Relaxed crystal structures

Fe5B2Sb (I4/mcm), relaxed in r2SCAN:
{"group": "I4/mcm", "cell": {"a": 5.541, "c": 12.102}, "sites": [["Fe", "4c", 0, 0, 0], ["Fe", "16l", 0.1722, 0.6722, 0.1143], ["B", "8h", 0.384, 0.884, 0], ["Sb", "4a", 0, 0, 0.25]]}

WFe5B2 (I4/mcm), relaxed in r2SCAN:
{"group": "I4/mcm", "cell": {"a": 5.46, "c": 11.932}, "sites": [["Fe", "4c", 0, 0, 0], ["Fe", "16l", 0.1793, 0.6793, 0.121], ["B", "8h", 0.3847, 0.8847, 0], ["W", "4a", 0, 0, 0.25]]}

Fe5B2S (I4/mcm), relaxed in r2SCAN:
{"group": "I4/mcm", "cell": {"a": 5.497, "c": 10.508}, "sites": [["Fe", "4c", 0, 0, 0], ["Fe", "16l", 0.1692, 0.6692, 0.1366], ["B", "8h", 0.3843, 0.8843, 0], ["S", "4a", 0, 0, 0.25]]}
